Relaxed surfaces of Ni2Pd (P2/m)

Miller indices refer to the conventional cell with roughly a = 4.4 Å, b = 2.6 Å, c = 6.3 Å, beta = 88.3°. A slab's termination, or an adsorbate's site, needn't be the most stable one. Unless it was free, the lattice is the bulk crystal's, which may come from another functional.

A (001) slab (8 Ni and 4 Pd atoms, net moment 7.3 μB), relaxed in RPBE:
12
Lattice="2.6758 0 0 0 4.4956 0 0 0 25.0097" pbc="T T F"
Pd 1.338 0.735 7.146
Ni 0 2.982 7.323
Ni 0 0.013 9.293
Ni 1.338 2.249 9.303
Ni 0 1.536 11.318
Pd 1.338 3.764 11.435
Pd 1.338 1.045 13.575
Ni 0 3.273 13.692
Ni 0 0.3 15.717
Ni 1.338 2.56 15.707
Ni 0 1.827 17.686
Pd 1.338 4.074 17.864

A (001) slab with H added as an adsorbate (1 H, 32 Ni and 16 Pd atoms, net moment 28.4 μB), relaxed in RPBE with the first 24 atoms held:
49
Lattice="5.3517 4.4956 0 -5.3517 4.4956 0 0 0 25.0097" pbc="T T F"
Pd -4.014 5.231 5.896
Pd -1.338 5.231 5.896
Pd 1.338 5.231 5.896
Pd 4.014 5.231 5.896
Ni -2.676 2.982 6.073
Ni 0 2.982 6.073
Ni 2.676 2.982 6.073
Ni 0 7.478 6.073
Ni 0 0.013 8.043
Ni -2.676 4.509 8.043
Ni 0 4.509 8.043
Ni 2.676 4.509 8.043
Ni -1.338 2.249 8.053
Ni 1.338 2.249 8.053
Ni -1.338 6.745 8.053
Ni 1.338 6.745 8.053
Ni 0 1.536 10.068
Ni -2.676 6.031 10.068
Ni 0 6.031 10.068
Ni 2.676 6.031 10.068
Pd -4.014 3.764 10.185
Pd -1.338 3.764 10.185
Pd 1.338 3.764 10.185
Pd 4.014 3.764 10.185
Pd -4.015 5.517 12.328
Pd -1.338 5.516 12.326
Pd 1.339 5.517 12.328
Pd 4.014 5.517 12.334
Ni -2.678 3.249 12.438
Ni 0.002 3.249 12.438
Ni 2.68 3.248 12.44
Ni -0.004 7.744 12.44
Ni -0.002 0.267 14.473
Ni -1.338 2.543 14.453
Ni 1.327 2.53 14.457
Ni -2.679 4.771 14.462
Ni 0.003 4.771 14.462
Ni 2.678 4.762 14.473
Ni -1.338 7.03 14.464
Ni 1.349 7.025 14.457
Ni -2.692 6.288 16.431
Ni 0.016 6.288 16.431
Ni -0.013 1.799 16.466
Ni 2.689 6.295 16.466
Pd -4.005 4.034 16.607
Pd 1.329 4.034 16.607
Pd -1.338 4.072 16.611
Pd 4.014 4.007 16.657
H -1.338 1.209 17.374

A (001) slab with H added as an adsorbate (1 H, 32 Ni and 16 Pd atoms, net moment 28.4 μB), relaxed in RPBE with the first 24 atoms held:
49
Lattice="5.3517 4.4956 0 -5.3517 4.4956 0 0 0 25.0097" pbc="T T F"
Pd -4.014 5.231 5.896
Pd -1.338 5.231 5.896
Pd 1.338 5.231 5.896
Pd 4.014 5.231 5.896
Ni -2.676 2.982 6.073
Ni 0 2.982 6.073
Ni 2.676 2.982 6.073
Ni 0 7.478 6.073
Ni 0 0.013 8.043
Ni -2.676 4.509 8.043
Ni 0 4.509 8.043
Ni 2.676 4.509 8.043
Ni -1.338 2.249 8.053
Ni 1.338 2.249 8.053
Ni -1.338 6.745 8.053
Ni 1.338 6.745 8.053
Ni 0 1.536 10.068
Ni -2.676 6.031 10.068
Ni 0 6.031 10.068
Ni 2.676 6.031 10.068
Pd -4.014 3.764 10.185
Pd -1.338 3.764 10.185
Pd 1.338 3.764 10.185
Pd 4.014 3.764 10.185
Pd -4.014 5.541 12.327
Pd -1.338 5.541 12.327
Pd 1.339 5.542 12.325
Pd 4.012 5.542 12.325
Ni -2.676 3.275 12.448
Ni -0.001 3.276 12.444
Ni 2.676 3.271 12.435
Ni 0.001 7.771 12.444
Ni 0.007 0.307 14.468
Ni -1.336 2.567 14.46
Ni 1.342 2.572 14.452
Ni -2.676 4.801 14.475
Ni -0.007 4.803 14.468
Ni 2.676 4.81 14.463
Ni -1.342 7.068 14.452
Ni 1.336 7.062 14.46
Ni 0.015 1.842 16.43
Ni -2.676 6.349 16.435
Ni -0.015 6.337 16.43
Ni 2.676 6.337 16.462
Pd 1.341 4.097 16.599
Pd 4.011 4.097 16.599
Pd -4.032 4.099 16.653
Pd -1.32 4.099 16.653
H -2.676 3.191 17.499

A (001) slab with H added as an adsorbate (1 H, 32 Ni and 16 Pd atoms, net moment 28.4 μB), relaxed in RPBE with the first 24 atoms held:
49
Lattice="5.3517 4.4956 0 -5.3517 4.4956 0 0 0 25.0097" pbc="T T F"
Pd -4.014 5.231 5.896
Pd -1.338 5.231 5.896
Pd 1.338 5.231 5.896
Pd 4.014 5.231 5.896
Ni -2.676 2.982 6.073
Ni 0 2.982 6.073
Ni 2.676 2.982 6.073
Ni 0 7.478 6.073
Ni 0 0.013 8.043
Ni -2.676 4.509 8.043
Ni 0 4.509 8.043
Ni 2.676 4.509 8.043
Ni -1.338 2.249 8.053
Ni 1.338 2.249 8.053
Ni -1.338 6.745 8.053
Ni 1.338 6.745 8.053
Ni 0 1.536 10.068
Ni -2.676 6.031 10.068
Ni 0 6.031 10.068
Ni 2.676 6.031 10.068
Pd -4.014 3.764 10.185
Pd -1.338 3.764 10.185
Pd 1.338 3.764 10.185
Pd 4.014 3.764 10.185
Pd -4.015 5.542 12.325
Pd -1.338 5.542 12.326
Pd 1.34 5.542 12.325
Pd 4.014 5.54 12.33
Ni -2.677 3.276 12.444
Ni 0.001 3.276 12.444
Ni 2.677 3.273 12.441
Ni -0.001 7.768 12.441
Ni 0 0.305 14.467
Ni -1.338 2.574 14.453
Ni 1.331 2.562 14.457
Ni -2.674 4.803 14.465
Ni -0.002 4.803 14.465
Ni 2.675 4.8 14.467
Ni -1.338 7.06 14.457
Ni 1.345 7.058 14.457
Ni -2.689 6.328 16.432
Ni 0.013 6.328 16.432
Ni -0.017 1.83 16.469
Ni 2.693 6.326 16.469
Pd 4.014 4.047 16.615
Pd -4.022 4.09 16.602
Pd 1.347 4.09 16.602
Pd -1.338 4.11 16.653
H -1.338 2.405 17.389

A (001) slab with O added as an adsorbate (32 Ni, 1 O and 16 Pd atoms, net moment 28.5 μB), relaxed in RPBE with the first 24 atoms held:
49
Lattice="5.3517 4.4956 0 -5.3517 4.4956 0 0 0 25.0097" pbc="T T F"
Pd -4.014 5.231 5.896
Pd -1.338 5.231 5.896
Pd 1.338 5.231 5.896
Pd 4.014 5.231 5.896
Ni -2.676 2.982 6.073
Ni 0 2.982 6.073
Ni 2.676 2.982 6.073
Ni 0 7.478 6.073
Ni 0 0.013 8.043
Ni -2.676 4.509 8.043
Ni 0 4.509 8.043
Ni 2.676 4.509 8.043
Ni -1.338 2.249 8.053
Ni 1.338 2.249 8.053
Ni -1.338 6.745 8.053
Ni 1.338 6.745 8.053
Ni 0 1.536 10.068
Ni -2.676 6.031 10.068
Ni 0 6.031 10.068
Ni 2.676 6.031 10.068
Pd -4.014 3.764 10.185
Pd -1.338 3.764 10.185
Pd 1.338 3.764 10.185
Pd 4.014 3.764 10.185
Pd -4.014 5.537 12.319
Pd -1.336 5.539 12.323
Pd 1.338 5.535 12.331
Pd 4.011 5.539 12.323
Ni -2.673 3.271 12.442
Ni 0.006 3.268 12.447
Ni 2.67 3.268 12.447
Ni -0.003 7.766 12.442
Ni -0.005 0.3 14.45
Ni -2.671 4.795 14.45
Ni -1.373 2.537 14.465
Ni 1.338 2.559 14.47
Ni 0.007 4.784 14.472
Ni 2.669 4.784 14.472
Ni -1.302 7.032 14.465
Ni 1.338 7.055 14.454
Ni -0.027 1.819 16.413
Ni -2.649 6.314 16.413
Ni -0.003 6.319 16.547
Ni 2.679 6.319 16.547
Pd -1.355 4.049 16.586
Pd 4.031 4.049 16.586
Pd -4.014 4.137 16.594
Pd 1.338 3.979 16.684
O 1.338 5.83 17.693

A (001) slab with O added as an adsorbate (32 Ni, 1 O and 16 Pd atoms, net moment 28.8 μB), relaxed in RPBE with the first 24 atoms held:
49
Lattice="5.3517 4.4956 0 -5.3517 4.4956 0 0 0 25.0097" pbc="T T F"
Pd -4.014 5.231 5.896
Pd -1.338 5.231 5.896
Pd 1.338 5.231 5.896
Pd 4.014 5.231 5.896
Ni -2.676 2.982 6.073
Ni 0 2.982 6.073
Ni 2.676 2.982 6.073
Ni 0 7.478 6.073
Ni 0 0.013 8.043
Ni -2.676 4.509 8.043
Ni 0 4.509 8.043
Ni 2.676 4.509 8.043
Ni -1.338 2.249 8.053
Ni 1.338 2.249 8.053
Ni -1.338 6.745 8.053
Ni 1.338 6.745 8.053
Ni 0 1.536 10.068
Ni -2.676 6.031 10.068
Ni 0 6.031 10.068
Ni 2.676 6.031 10.068
Pd -4.014 3.764 10.185
Pd -1.338 3.764 10.185
Pd 1.338 3.764 10.185
Pd 4.014 3.764 10.185
Pd -4.014 5.528 12.328
Pd -1.338 5.528 12.325
Pd 1.338 5.528 12.328
Pd 4.014 5.523 12.328
Ni -2.679 3.261 12.441
Ni 0.003 3.261 12.441
Ni 2.676 3.259 12.439
Ni 0 7.755 12.439
Ni -1.338 2.557 14.436
Ni -1.338 7.048 14.449
Ni 0 0.295 14.467
Ni 1.316 2.531 14.465
Ni -2.659 4.777 14.466
Ni -0.017 4.777 14.466
Ni 2.676 4.791 14.467
Ni 1.359 7.027 14.465
Ni -2.681 6.3 16.418
Ni 0.005 6.3 16.418
Ni 0.022 1.797 16.531
Ni 2.654 6.293 16.531
Pd 4.014 3.996 16.607
Pd -4.023 4.061 16.582
Pd 1.347 4.061 16.582
Pd -1.338 4.12 16.694
O -1.338 2.212 17.682
